Relaxed point defects in Ge2SnPbCs4 (I-4)

Each is one defect in a periodic cell, named by the atoms that it adds and removes. Nearby atoms may have rearranged, and its site needn't be the most stable one. Unless it was free, the lattice is the bulk crystal's, which may come from another functional.

Cs in place of one Ge atom (Cs33Ge15Pb8Sn8, charge -1), relaxed in r2SCAN+rVV10:
64
Lattice="-11.7456 0 0 0 -11.7456 0 0 0 19.2329" pbc="T T T"
Cs -1.329 -4.314 0.194
Ge -11.066 -1.088 0.846
Ge -0.578 -10.569 0.928
Sn -6.712 -7.158 1.056
Sn -5.219 -4.612 1.057
Cs -8.639 -10.39 2.033
Cs -9.011 -4.132 2.317
Cs -2.845 -7.529 2.379
Cs -2.758 -1.639 2.517
Cs -10.639 -7.791 3.512
Pb -5.18 -10.34 3.744
Pb -6.559 -1.378 3.708
Ge -0.68 -4.801 3.9
Cs -10.562 -1.656 4.789
Cs -1.345 -10.43 4.869
Cs -4.209 -4.534 4.931
Cs -7.191 -6.971 5.052
Pb -7.427 -10.955 5.768
Ge -1.169 -6.5 5.797
Ge -10.716 -5.165 5.794
Pb -4.684 -0.609 6.036
Cs -7.647 -3.149 7.133
Cs -4.082 -8.553 7.169
Cs -10.084 -8.612 7.341
Cs -1.708 -3.114 7.299
Sn -1.295 -11.027 8.63
Sn -10.47 -0.709 8.603
Ge -4.81 -5.165 8.718
Ge -6.963 -6.583 8.768
Cs -1.503 -7.033 9.454
Cs -10.235 -4.604 9.476
Cs -7.081 -10.251 9.633
Cs -4.583 -1.555 9.725
Ge -5.158 -6.935 10.557
Ge -6.6 -4.782 10.553
Sn -11.025 -10.418 10.699
Sn -0.698 -1.267 10.735
Cs -3.128 -10.042 11.92
Cs -8.609 -1.683 11.9
Cs -8.627 -7.583 12.013
Cs -3.135 -4.175 12.091
Pb -0.762 -7.216 13.278
Pb -11.082 -4.488 13.271
Ge -6.548 -10.678 13.509
Ge -5.163 -1.112 13.517
Cs -4.67 -7.398 14.337
Cs -7.128 -4.346 14.303
Cs -10.202 -10.545 14.45
Cs -1.53 -1.183 14.529
Ge -4.777 -11.084 15.331
Ge -6.964 -0.716 15.306
Pb -10.361 -6.615 15.386
Pb -1.331 -5.168 15.569
Cs -1.735 -8.989 16.745
Cs -7.518 -9.022 16.828
Cs -10.112 -2.771 16.767
Cs -4.169 -2.814 16.874
Sn -7.173 -5.167 18.136
Ge -10.681 -11.077 18.235
Sn -4.632 -6.644 18.221
Ge -1.164 -0.617 18.368
Cs -10.481 -7.357 19.01
Cs -7.33 -1.369 19.003
Cs -4.345 -10.507 19.17

Cs in place of one Ge atom (Cs33Ge15Pb8Sn8, charge +2, atomic moments summing to 0.3 μB), loosely relaxed in r2SCAN+rVV10:
64
Lattice="-11.7456 0 0 0 -11.7456 0 0 0 19.2329" pbc="T T T"
Cs -10.514 -7.336 0.08
Ge -0.721 -10.609 0.853
Sn -6.55 -7.146 1.016
Sn -5.148 -4.556 0.981
Cs -10.613 -1.927 1.613
Cs -2.753 -7.451 2.294
Cs -3.001 -1.656 2.403
Cs -8.951 -9.836 2.477
Cs -8.507 -4.564 2.825
Pb -6.777 -1.259 3.595
Pb -5.216 -10.343 3.686
Ge -0.54 -4.648 3.785
Ge -11.03 -6.924 3.908
Cs -1.31 -10.126 4.705
Cs -4.329 -4.658 4.857
Cs -7.304 -7.181 5.11
Cs -10.565 -1.435 5.292
Ge -1.148 -6.422 5.583
Ge -10.668 -5.162 5.737
Pb -4.634 -0.773 5.818
Pb -7.276 -10.997 5.901
Cs -4.174 -8.689 7.214
Cs -7.51 -3.157 7.21
Cs -10.14 -8.598 7.326
Cs -1.745 -3.142 7.351
Sn -1.213 -11.085 8.507
Ge -6.973 -6.593 8.73
Ge -4.792 -5.217 8.665
Sn -10.375 -0.725 8.78
Cs -1.519 -7.079 9.465
Cs -10.2 -4.636 9.526
Cs -7.155 -10.237 9.733
Cs -4.652 -1.516 9.709
Ge -5.152 -6.988 10.488
Ge -6.539 -4.812 10.519
Sn -11.113 -10.418 10.731
Sn -0.744 -1.281 10.708
Cs -3.151 -10.077 11.867
Cs -3.14 -4.176 12.038
Cs -8.575 -1.702 11.965
Cs -8.601 -7.559 12.069
Pb -0.707 -7.227 13.243
Pb -11.014 -4.535 13.247
Ge -6.555 -10.64 13.505
Ge -5.162 -1.061 13.507
Cs -4.67 -7.418 14.188
Cs -7.053 -4.382 14.329
Cs -10.214 -10.512 14.449
Cs -1.537 -1.159 14.45
Ge -6.989 -0.689 15.267
Ge -4.808 -11.055 15.358
Pb -1.375 -5.106 15.411
Pb -10.438 -6.602 15.515
Cs -10.02 -2.76 16.547
Cs -1.855 -8.829 16.629
Cs -7.572 -8.955 16.825
Cs -4.21 -2.754 16.751
Sn -4.757 -6.485 18.021
Ge -10.769 -11.074 18.24
Sn -7.323 -5.043 18.296
Ge -1.074 -0.6 18.272
Cs -7.186 -1.163 18.894
Cs -4.311 -10.318 19.118
Cs -1.477 -4.446 19.119

Cs in place of one Ge atom (Cs33Ge15Pb8Sn8, charge -2, atomic moments summing to 0.2 μB), relaxed in r2SCAN+rVV10:
64
Lattice="-11.7456 0 0 0 -11.7456 0 0 0 19.2329" pbc="T T T"
Cs -1.336 -4.297 0.199
Ge -11.062 -1.086 0.831
Ge -0.579 -10.573 0.903
Sn -5.215 -4.601 1.049
Sn -6.725 -7.167 1.05
Cs -8.657 -10.409 2.088
Cs -9.002 -4.108 2.328
Cs -2.862 -7.524 2.39
Cs -2.785 -1.656 2.52
Cs -10.673 -7.743 3.444
Pb -6.549 -1.377 3.737
Pb -5.175 -10.343 3.768
Ge -0.706 -4.75 3.908
Cs -1.319 -10.435 4.842
Cs -10.577 -1.637 4.791
Cs -4.209 -4.52 4.944
Cs -7.212 -6.999 5.049
Pb -7.436 -10.952 5.781
Ge -1.161 -6.486 5.801
Ge -10.726 -5.153 5.785
Pb -4.617 -0.62 6.039
Cs -7.634 -3.129 7.135
Cs -4.077 -8.549 7.155
Cs -10.081 -8.619 7.345
Cs -1.723 -3.126 7.325
Sn -1.302 -11.044 8.633
Sn -10.471 -0.721 8.618
Ge -4.8 -5.165 8.725
Ge -6.966 -6.577 8.768
Cs -1.499 -7.044 9.456
Cs -10.226 -4.614 9.456
Cs -7.093 -10.243 9.61
Cs -4.588 -1.55 9.726
Ge -5.159 -6.943 10.554
Ge -6.595 -4.786 10.559
Sn -11.033 -10.424 10.707
Sn -0.707 -1.287 10.741
Cs -3.126 -10.04 11.917
Cs -8.611 -1.69 11.898
Cs -8.627 -7.6 12.011
Cs -3.145 -4.169 12.104
Pb -0.77 -7.224 13.285
Pb -11.085 -4.492 13.257
Ge -6.544 -10.68 13.499
Ge -5.156 -1.118 13.515
Cs -4.671 -7.403 14.339
Cs -7.128 -4.347 14.304
Cs -10.198 -10.546 14.446
Cs -1.527 -1.193 14.538
Ge -4.773 -11.081 15.323
Ge -6.96 -0.718 15.3
Pb -10.342 -6.615 15.362
Pb -1.323 -5.17 15.576
Cs -7.519 -9.019 16.819
Cs -1.744 -8.993 16.757
Cs -10.099 -2.774 16.774
Cs -4.159 -2.827 16.872
Sn -7.177 -5.161 18.139
Ge -10.659 -11.071 18.228
Sn -4.636 -6.647 18.223
Ge -1.155 -0.623 18.347
Cs -10.479 -7.362 18.989
Cs -7.321 -1.349 19.019
Cs -4.344 -10.517 19.187

Pb in place of one Cs atom (Cs31Ge16Pb9Sn8, charge +1), relaxed in r2SCAN+rVV10:
64
Lattice="-11.7456 0 0 0 -11.7456 0 0 0 19.2329" pbc="T T T"
Cs -10.471 -7.532 0.161
Cs -1.32 -4.547 0.35
Ge -11.014 -1.361 0.631
Ge -0.678 -10.952 0.726
Sn -6.568 -7.276 1.017
Sn -5.177 -4.682 1.037
Cs -8.997 -4.273 2.213
Cs -8.906 -10.256 2.315
Cs -2.791 -7.625 2.416
Cs -2.838 -1.757 2.437
Pb -6.598 -1.392 3.613
Pb -5.147 -10.414 3.671
Ge -11.09 -6.975 3.908
Ge -0.724 -4.787 3.977
Cs -10.522 -1.597 4.692
Cs -1.196 -10.264 4.764
Cs -7.438 -7.113 4.835
Cs -4.384 -4.691 4.931
Ge -1.106 -6.596 5.746
Ge -10.665 -5.223 5.746
Pb -7.252 -11.053 5.843
Pb -4.547 -0.767 5.855
Cs -4.22 -8.613 7.149
Cs -7.574 -3.131 7.145
Cs -10.048 -8.597 7.287
Cs -1.67 -3.11 7.293
Sn -10.441 -0.647 8.548
Sn -1.273 -10.973 8.58
Ge -6.949 -6.518 8.748
Ge -4.784 -5.116 8.743
Cs -1.517 -7.051 9.506
Cs -10.221 -4.578 9.628
Cs -4.605 -1.439 9.646
Cs -7.114 -10.16 9.674
Ge -5.154 -6.899 10.551
Ge -6.565 -4.729 10.559
Sn -0.686 -1.258 10.637
Sn -11.021 -10.416 10.688
Cs -3.1 -9.888 11.887
Cs -8.517 -1.559 11.904
Cs -3.187 -4.05 12.098
Cs -8.529 -7.484 12.171
Ge -5.107 -0.926 13.418
Ge -6.503 -10.502 13.471
Pb -0.597 -6.913 13.472
Pb -10.961 -4.171 13.592
Cs -1.567 -0.982 14.313
Cs -4.649 -7.21 14.376
Cs -10.097 -10.605 14.499
Cs -7.165 -4.081 14.481
Ge -4.649 -10.882 15.204
Ge -6.797 -0.538 15.29
Pb -1.375 -4.95 15.728
Pb -10.301 -6.28 15.761
Cs -1.629 -9.019 16.727
Pb -10.866 -2.853 16.815
Cs -7.497 -9.011 16.866
Cs -4.199 -2.696 16.888
Ge -10.646 -11.285 18.124
Sn -7.06 -5.329 18.083
Ge -1.125 -0.897 18.086
Sn -4.468 -6.719 18.249
Cs -7.537 -1.55 18.762
Cs -4.417 -10.638 19.087

Pb in place of one Cs atom (Cs31Ge16Pb9Sn8, charge -1), loosely relaxed in r2SCAN+rVV10:
64
Lattice="-11.7456 0 0 0 -11.7456 0 0 0 19.2329" pbc="T T T"
Cs -1.264 -4.411 0.165
Ge -0.71 -10.721 1.01
Sn -6.665 -7.258 0.971
Sn -5.229 -4.676 1.037
Ge -11.063 -1.163 1.068
Cs -2.772 -7.58 2.294
Cs -9.021 -4.214 2.31
Cs -9.018 -10.067 2.475
Cs -2.815 -1.724 2.487
Pb -5.171 -10.408 3.702
Pb -6.615 -1.373 3.764
Ge -11.064 -6.927 3.889
Ge -0.719 -4.753 3.916
Cs -1.225 -10.2 4.712
Cs -7.409 -7.071 4.828
Cs -10.53 -1.518 4.821
Cs -4.353 -4.658 4.888
Ge -1.12 -6.563 5.68
Ge -10.693 -5.168 5.733
Pb -7.231 -11 5.936
Pb -4.52 -0.712 5.954
Cs -4.194 -8.617 7.145
Cs -7.549 -3.112 7.207
Cs -10.04 -8.557 7.273
Cs -1.68 -3.093 7.315
Sn -1.309 -10.977 8.517
Ge -6.916 -6.549 8.665
Ge -4.731 -5.161 8.661
Sn -10.39 -0.613 8.7
Cs -1.497 -7.026 9.393
Cs -10.144 -4.487 9.649
Cs -7.094 -10.223 9.783
Cs -4.674 -1.514 9.84
Ge -5.119 -6.941 10.479
Ge -6.506 -4.769 10.466
Sn -11.12 -10.242 10.638
Sn -0.753 -1.165 10.639
Cs -3.098 -10.07 11.981
Cs -8.51 -7.539 12.017
Cs -3.066 -4.13 12.129
Cs -9.022 -1.153 12.513
Pb -0.929 -7.056 13.113
Pb -10.971 -4.457 13.36
Ge -6.351 -10.801 13.542
Ge -4.968 -1.221 13.595
Pb -11.143 -9.7 13.748
Cs -7.045 -4.318 14.196
Cs -4.674 -7.491 14.42
Cs -1.295 -1.153 14.627
Pb -10.323 -6.764 15.301
Ge -4.577 -11.14 15.357
Ge -6.745 -0.787 15.391
Pb -1.225 -5.251 15.604
Cs -7.927 -9.36 16.509
Cs -1.592 -9.145 16.769
Cs -10.002 -2.705 16.78
Cs -4.076 -2.848 16.898
Sn -7.178 -5.233 18.097
Sn -4.619 -6.68 18.175
Ge -10.674 -11.17 18.45
Ge -1.093 -0.794 18.476
Cs -4.395 -10.519 19.053
Cs -10.487 -7.465 19.188
Cs -7.365 -1.299 19.182

Pb in place of one Cs atom (Cs31Ge16Pb9Sn8, charge -3), relaxed in r2SCAN+rVV10:
64
Lattice="-11.7456 0 0 0 -11.7456 0 0 0 19.2329" pbc="T T T"
Cs -10.479 -7.192 0.031
Cs -1.133 -4.175 0.03
Ge -0.882 -10.419 0.982
Sn -5.089 -4.572 1.02
Sn -6.493 -7.171 1.117
Ge -11.179 -0.801 1.169
Cs -8.944 -4.124 2.214
Cs -2.697 -7.493 2.387
Cs -2.772 -1.667 2.431
Cs -8.957 -9.956 2.461
Pb -6.578 -1.289 3.623
Pb -5.092 -10.341 3.757
Ge -10.978 -6.916 3.924
Ge -0.615 -4.735 3.945
Cs -1.17 -10.206 4.694
Cs -10.459 -1.519 4.785
Cs -7.368 -7.067 4.911
Cs -4.298 -4.664 4.856
Ge -1.025 -6.537 5.726
Ge -10.586 -5.153 5.765
Pb -7.199 -11.014 5.924
Pb -4.505 -0.759 5.897
Cs -4.138 -8.655 7.2
Cs -7.55 -3.102 7.17
Cs -10.015 -8.633 7.326
Cs -1.65 -3.085 7.282
Sn -1.186 -10.998 8.56
Sn -10.384 -0.757 8.595
Ge -6.975 -6.549 8.671
Ge -4.78 -5.168 8.675
Cs -1.518 -7.092 9.477
Cs -10.205 -4.623 9.569
Cs -4.573 -1.512 9.733
Cs -7.103 -10.236 9.775
Ge -5.178 -6.978 10.46
Ge -6.559 -4.799 10.511
Sn -0.706 -1.299 10.642
Sn -10.993 -10.475 10.748
Cs -3.076 -10.012 11.903
Cs -8.676 -7.629 12.097
Cs -3.113 -4.206 12.054
Cs -8.637 -1.676 12.1
Pb -0.752 -7.454 13.198
Pb -11.028 -4.584 13.258
Ge -6.512 -10.565 13.504
Ge -5.114 -1.003 13.458
Cs -4.685 -7.254 14.305
Cs -1.473 -1.309 14.45
Cs -7.288 -4.198 14.564
Cs -10.192 -10.758 14.787
Ge -4.617 -10.927 15.2
Ge -6.782 -0.576 15.345
Pb -10.407 -6.642 15.499
Pb -1.492 -5.238 15.473
Pb -10.697 -3.524 16.245
Cs -1.74 -9.012 16.784
Cs -7.46 -8.994 16.929
Cs -4.125 -2.691 16.908
Sn -7 -5.308 18.127
Sn -4.39 -6.683 18.3
Cs -8.279 -1.72 18.391
Ge -1.03 -0.578 18.412
Ge -10.731 -10.808 18.557
Cs -4.547 -10.68 19.128

Pb in place of one Cs atom (Cs31Ge16Pb9Sn8, charge -2, atomic moments summing to 0.3 μB), relaxed in r2SCAN+rVV10:
64
Lattice="-11.7456 0 0 0 -11.7456 0 0 0 19.2329" pbc="T T T"
Cs -1.117 -4.17 0.047
Cs -10.489 -7.206 0.053
Ge -0.888 -10.42 0.968
Sn -5.088 -4.567 1.023
Sn -6.492 -7.163 1.111
Ge -11.184 -0.799 1.156
Cs -8.936 -4.121 2.228
Cs -8.946 -9.968 2.448
Cs -2.686 -7.484 2.367
Cs -2.764 -1.663 2.438
Pb -6.571 -1.291 3.627
Pb -5.104 -10.341 3.763
Ge -10.97 -6.907 3.923
Ge -0.611 -4.728 3.938
Cs -1.165 -10.194 4.692
Cs -10.462 -1.503 4.777
Cs -7.361 -7.061 4.899
Cs -4.29 -4.66 4.86
Ge -1.021 -6.528 5.721
Ge -10.584 -5.145 5.76
Pb -7.201 -11.02 5.926
Pb -4.501 -0.752 5.899
Cs -4.149 -8.652 7.185
Cs -7.542 -3.111 7.166
Cs -10.023 -8.621 7.319
Cs -1.647 -3.094 7.283
Sn -1.2 -11.012 8.564
Sn -10.393 -0.748 8.615
Ge -6.962 -6.559 8.689
Ge -4.78 -5.173 8.687
Cs -1.517 -7.094 9.441
Cs -10.202 -4.64 9.574
Cs -4.591 -1.515 9.72
Cs -7.103 -10.25 9.767
Ge -5.167 -6.973 10.481
Ge -6.56 -4.799 10.521
Sn -11.005 -10.482 10.747
Sn -0.706 -1.305 10.653
Cs -3.104 -10.02 11.889
Cs -8.639 -7.612 12.095
Cs -3.132 -4.206 12.076
Cs -8.644 -1.675 12.105
Pb -0.738 -7.405 13.175
Pb -11.007 -4.579 13.26
Ge -6.519 -10.578 13.5
Ge -5.122 -1.018 13.459
Cs -4.686 -7.284 14.331
Cs -7.257 -4.209 14.519
Cs -1.492 -1.262 14.494
Cs -10.184 -10.762 14.781
Ge -4.628 -10.94 15.2
Ge -6.795 -0.586 15.339
Pb -10.416 -6.662 15.495
Pb -1.457 -5.295 15.526
Pb -10.687 -3.496 16.197
Cs -1.755 -9.029 16.784
Cs -7.461 -8.992 16.931
Cs -4.142 -2.682 16.925
Sn -6.999 -5.291 18.128
Sn -4.404 -6.671 18.288
Cs -8.277 -1.715 18.403
Ge -1.037 -0.578 18.403
Ge -10.735 -10.807 18.545
Cs -4.56 -10.685 19.139

Sn in place of one Cs atom (Cs31Ge16Pb8Sn9, charge +1), relaxed in r2SCAN+rVV10:
64
Lattice="-11.7456 0 0 0 -11.7456 0 0 0 19.2329" pbc="T T T"
Cs -4.622 -10.757 0.015
Cs -10.444 -7.266 0.224
Cs -1.062 -4.159 0.16
Ge -0.932 -10.479 0.897
Sn -5.085 -4.545 0.963
Sn -6.409 -7.162 1.07
Ge -11.151 -0.778 1.132
Cs -2.657 -7.471 2.339
Cs -8.835 -4.107 2.32
Cs -8.845 -10.026 2.471
Cs -2.733 -1.65 2.493
Pb -6.498 -1.272 3.61
Pb -5.055 -10.314 3.796
Ge -10.935 -6.919 3.949
Ge -0.574 -4.734 3.925
Cs -1.134 -10.17 4.697
Cs -4.245 -4.669 4.84
Cs -10.434 -1.469 4.803
Cs -7.309 -7.081 4.909
Ge -0.975 -6.5 5.75
Ge -10.533 -5.121 5.727
Pb -7.16 -11.033 5.928
Pb -4.445 -0.737 5.893
Cs -7.457 -3.098 7.104
Cs -4.114 -8.625 7.183
Cs -10.023 -8.612 7.305
Cs -1.606 -3.082 7.28
Sn -1.222 -11.005 8.631
Ge -6.911 -6.585 8.742
Ge -4.775 -5.155 8.74
Sn -10.405 -0.668 8.693
Cs -10.131 -4.597 9.38
Cs -1.49 -7.027 9.508
Cs -4.611 -1.487 9.623
Cs -7.102 -10.249 9.68
Ge -5.125 -6.936 10.559
Ge -6.579 -4.79 10.554
Sn -0.711 -1.286 10.733
Sn -11.041 -10.436 10.826
Cs -3.204 -10.06 11.844
Cs -8.627 -1.663 12.011
Cs -8.493 -7.625 12.08
Cs -3.313 -4.048 12.093
Pb -11.163 -4.672 13.096
Pb -0.793 -7.384 13.412
Ge -5.164 -1.017 13.429
Ge -6.565 -10.592 13.476
Cs -4.788 -7.373 14.35
Cs -7.169 -4.209 14.437
Cs -1.588 -1.115 14.535
Cs -10.154 -10.735 14.763
Ge -4.726 -10.976 15.225
Ge -6.872 -0.626 15.281
Pb -10.455 -6.695 15.547
Pb -1.585 -5.251 15.502
Sn -10.793 -3.734 15.9
Cs -1.854 -9.159 16.852
Cs -7.46 -9.059 17.024
Cs -4.213 -2.59 17.004
Sn -7.016 -5.298 18.091
Sn -4.398 -6.623 18.187
Cs -8.384 -1.764 18.337
Ge -0.974 -0.646 18.343
Ge -10.727 -10.782 18.516

Sn in place of one Cs atom (Cs31Ge16Pb8Sn9, charge -1), relaxed in r2SCAN+rVV10:
64
Lattice="-11.7456 0 0 0 -11.7456 0 0 0 19.2329" pbc="T T T"
Cs -10.422 -7.398 0.065
Cs -1.196 -4.343 0.184
Ge -0.599 -10.652 0.929
Ge -10.958 -1.084 0.933
Sn -5.076 -4.577 0.982
Sn -6.566 -7.108 1.096
Cs -2.767 -7.667 2.15
Cs -8.925 -4.072 2.165
Cs -2.66 -1.636 2.443
Cs -8.919 -10.043 2.515
Pb -6.468 -1.39 3.585
Pb -5.045 -10.387 3.704
Ge -11.165 -6.813 3.832
Ge -0.765 -4.591 4.11
Cs -4.567 -4.711 4.813
Cs -10.465 -1.378 4.791
Cs -1.114 -10.119 4.97
Cs -7.543 -7.25 5.11
Ge -1.632 -6.628 5.333
Ge -10.305 -4.825 5.356
Pb -7.093 -11.154 5.841
Pb -4.39 -0.824 5.806
Sn -11.059 -7.071 6.633
Cs -7.491 -3.067 7.225
Cs -4.23 -8.74 7.324
Cs -1.739 -3.241 7.394
Cs -8.745 -9.454 8.558
Sn -1.263 -11.132 8.708
Ge -6.823 -6.442 8.72
Ge -4.633 -5.11 8.822
Sn -10.581 -1.001 8.789
Cs -10.113 -4.773 9.631
Cs -1.455 -7.315 9.7
Cs -4.848 -1.309 9.745
Ge -5.113 -6.941 10.565
Ge -6.472 -4.738 10.589
Sn -0.939 -1.551 10.731
Sn -11.187 -10.815 10.996
Cs -3.226 -10.127 11.953
Cs -8.411 -7.821 12.03
Cs -8.487 -1.661 11.976
Cs -3.126 -4.25 12.204
Pb -10.946 -4.586 13.348
Pb -0.601 -7.319 13.393
Ge -6.481 -10.716 13.648
Ge -5.098 -1.139 13.646
Cs -7.026 -4.379 14.318
Cs -4.56 -7.436 14.378
Cs -1.44 -1.234 14.513
Cs -10.105 -10.587 14.639
Ge -4.684 -11.108 15.443
Pb -10.216 -6.669 15.527
Ge -6.872 -0.739 15.454
Pb -1.196 -5.229 15.619
Cs -1.616 -9.03 16.801
Cs -9.979 -2.777 16.785
Cs -4.072 -2.817 16.899
Cs -7.45 -9.04 16.963
Sn -7.099 -5.171 18.142
Sn -4.568 -6.65 18.176
Ge -0.982 -0.687 18.346
Ge -10.549 -11.055 18.363
Cs -4.274 -10.566 19.146
Cs -7.317 -1.251 19.106

Sn in place of one Cs atom (Cs31Ge16Pb8Sn9, charge -3), relaxed in r2SCAN+rVV10:
64
Lattice="-11.7456 0 0 0 -11.7456 0 0 0 19.2329" pbc="T T T"
Cs -10.474 -7.16 0.033
Ge -0.9 -10.377 0.993
Sn -5.065 -4.568 1.029
Sn -6.474 -7.165 1.131
Ge -11.189 -0.75 1.196
Cs -8.907 -4.105 2.235
Cs -2.685 -7.467 2.395
Cs -2.759 -1.667 2.443
Cs -8.934 -9.942 2.465
Pb -6.563 -1.281 3.636
Pb -5.076 -10.336 3.774
Ge -10.961 -6.907 3.925
Ge -0.594 -4.723 3.942
Cs -1.16 -10.192 4.699
Cs -10.45 -1.504 4.798
Cs -7.353 -7.067 4.922
Cs -4.282 -4.662 4.867
Ge -1.008 -6.523 5.728
Ge -10.566 -5.144 5.762
Pb -7.188 -11.01 5.936
Pb -4.491 -0.754 5.914
Cs -4.129 -8.657 7.21
Cs -7.537 -3.099 7.175
Cs -10.01 -8.636 7.33
Cs -1.64 -3.085 7.285
Sn -1.179 -11.005 8.561
Sn -10.377 -0.765 8.608
Ge -6.973 -6.555 8.668
Ge -4.777 -5.176 8.678
Cs -1.518 -7.093 9.479
Cs -10.2 -4.632 9.547
Cs -4.57 -1.52 9.737
Cs -7.1 -10.252 9.778
Ge -5.18 -6.987 10.46
Ge -6.56 -4.808 10.511
Sn -0.706 -1.307 10.649
Sn -10.994 -10.481 10.757
Cs -3.081 -10.031 11.901
Cs -8.683 -7.641 12.087
Cs -3.124 -4.215 12.051
Cs -8.645 -1.693 12.108
Pb -0.773 -7.487 13.194
Pb -11.037 -4.616 13.212
Ge -6.516 -10.566 13.501
Ge -5.125 -1.009 13.46
Cs -4.687 -7.264 14.295
Cs -1.474 -1.327 14.467
Cs -7.298 -4.215 14.571
Cs -10.207 -10.757 14.797
Ge -4.627 -10.934 15.201
Ge -6.798 -0.577 15.341
Pb -10.405 -6.659 15.48
Pb -1.507 -5.25 15.457
Sn -10.726 -3.628 16.116
Cs -1.76 -9.011 16.781
Cs -7.459 -8.987 16.941
Cs -4.152 -2.677 16.913
Sn -6.988 -5.298 18.149
Sn -4.385 -6.676 18.299
Cs -8.421 -1.764 18.302
Ge -1.039 -0.534 18.435
Ge -10.74 -10.765 18.577
Cs -4.57 -10.689 19.143
Cs -1.095 -4.126 19.214

Sn in place of one Cs atom (Cs31Ge16Pb8Sn9, charge -2, atomic moments summing to 0.3 μB), relaxed in r2SCAN+rVV10:
64
Lattice="-11.7456 0 0 0 -11.7456 0 0 0 19.2329" pbc="T T T"
Cs -10.423 -7.398 0.121
Cs -1.197 -4.34 0.156
Ge -0.587 -10.653 0.913
Ge -10.945 -1.081 0.911
Sn -5.079 -4.578 0.979
Sn -6.562 -7.122 1.093
Cs -2.715 -7.647 2.178
Cs -8.983 -4.087 2.186
Cs -8.927 -10.044 2.545
Cs -2.627 -1.66 2.474
Pb -6.452 -1.386 3.575
Pb -5.032 -10.373 3.718
Ge -11.172 -6.808 3.852
Ge -0.774 -4.568 4.041
Cs -4.541 -4.727 4.822
Cs -10.469 -1.395 4.839
Cs -1.09 -10.072 4.943
Cs -7.589 -7.237 5.121
Ge -1.608 -6.625 5.328
Ge -10.325 -4.81 5.377
Pb -4.375 -0.826 5.804
Pb -7.082 -11.166 5.852
Sn -11.039 -7.092 6.685
Cs -7.509 -3.088 7.19
Cs -4.224 -8.72 7.316
Cs -1.704 -3.294 7.337
Cs -8.804 -9.452 8.516
Sn -1.264 -11.128 8.706
Ge -6.824 -6.44 8.735
Ge -4.635 -5.106 8.837
Sn -10.588 -0.998 8.794
Cs -10.111 -4.74 9.584
Cs -1.459 -7.311 9.689
Cs -4.853 -1.318 9.717
Ge -5.116 -6.933 10.584
Ge -6.483 -4.732 10.598
Sn -0.951 -1.55 10.726
Sn -11.192 -10.812 11.007
Cs -3.217 -10.12 11.949
Cs -8.443 -7.82 11.99
Cs -8.494 -1.667 11.97
Cs -3.138 -4.251 12.192
Pb -10.939 -4.596 13.342
Pb -0.607 -7.325 13.404
Ge -5.098 -1.135 13.642
Ge -6.478 -10.707 13.654
Cs -7.026 -4.387 14.315
Cs -4.562 -7.441 14.378
Cs -1.442 -1.24 14.505
Cs -10.105 -10.584 14.638
Ge -4.682 -11.112 15.449
Pb -10.225 -6.665 15.545
Ge -6.871 -0.74 15.451
Pb -1.2 -5.213 15.609
Cs -1.617 -9.021 16.821
Cs -9.97 -2.778 16.792
Cs -4.072 -2.826 16.899
Cs -7.456 -9.035 16.965
Sn -7.104 -5.177 18.142
Sn -4.568 -6.659 18.178
Ge -10.543 -11.051 18.341
Ge -0.987 -0.689 18.339
Cs -7.303 -1.261 19.114
Cs -4.256 -10.572 19.182

Ge in place of one Cs atom (Cs31Ge17Pb8Sn8, charge +1), relaxed in r2SCAN+rVV10:
64
Lattice="-11.7456 0 0 0 -11.7456 0 0 0 19.2329" pbc="T T T"
Cs -4.652 -10.795 0.045
Cs -1.023 -4.157 0.036
Cs -10.453 -7.299 0.276
Ge -0.926 -10.456 0.935
Sn -5.095 -4.554 0.982
Sn -6.402 -7.179 1.083
Ge -11.175 -0.78 1.133
Cs -2.659 -7.464 2.349
Cs -8.821 -4.081 2.311
Cs -8.817 -10.088 2.438
Cs -2.718 -1.692 2.505
Pb -6.469 -1.278 3.636
Pb -5.036 -10.317 3.816
Ge -0.557 -4.748 3.907
Ge -10.926 -6.937 3.968
Cs -1.131 -10.176 4.714
Cs -10.428 -1.471 4.807
Cs -7.306 -7.091 4.895
Cs -4.237 -4.671 4.856
Ge -10.52 -5.12 5.72
Ge -0.967 -6.493 5.757
Pb -7.145 -11.032 5.941
Pb -4.424 -0.73 5.917
Cs -7.432 -3.086 7.1
Cs -4.086 -8.61 7.197
Cs -10.011 -8.615 7.302
Cs -1.59 -3.082 7.297
Sn -1.208 -11.01 8.657
Ge -6.874 -6.562 8.74
Sn -10.393 -0.671 8.702
Ge -4.738 -5.131 8.76
Cs -10.098 -4.592 9.348
Cs -1.465 -7.014 9.531
Cs -4.588 -1.465 9.643
Cs -7.077 -10.228 9.681
Ge -5.098 -6.92 10.566
Ge -6.554 -4.775 10.563
Sn -11.007 -10.421 10.824
Sn -0.677 -1.274 10.779
Cs -3.182 -10.069 11.868
Cs -8.596 -1.653 12.012
Cs -8.448 -7.604 12.073
Cs -3.331 -4.017 12.117
Pb -11.185 -4.715 13.016
Pb -0.759 -7.44 13.441
Ge -6.544 -10.573 13.472
Ge -5.158 -1.008 13.455
Cs -4.78 -7.351 14.359
Cs -7.249 -4.18 14.482
Cs -1.529 -1.139 14.637
Cs -10.146 -10.637 14.712
Ge -4.727 -10.964 15.244
Ge -6.885 -0.59 15.285
Pb -1.574 -5.233 15.445
Pb -10.437 -6.609 15.577
Ge -10.898 -3.83 15.633
Cs -1.874 -9.145 16.89
Cs -4.278 -2.578 17.03
Cs -7.472 -9.076 17.054
Sn -7.036 -5.312 18.118
Cs -8.737 -1.94 18.058
Sn -4.413 -6.619 18.194
Ge -1.06 -0.614 18.403
Ge -10.776 -10.796 18.496
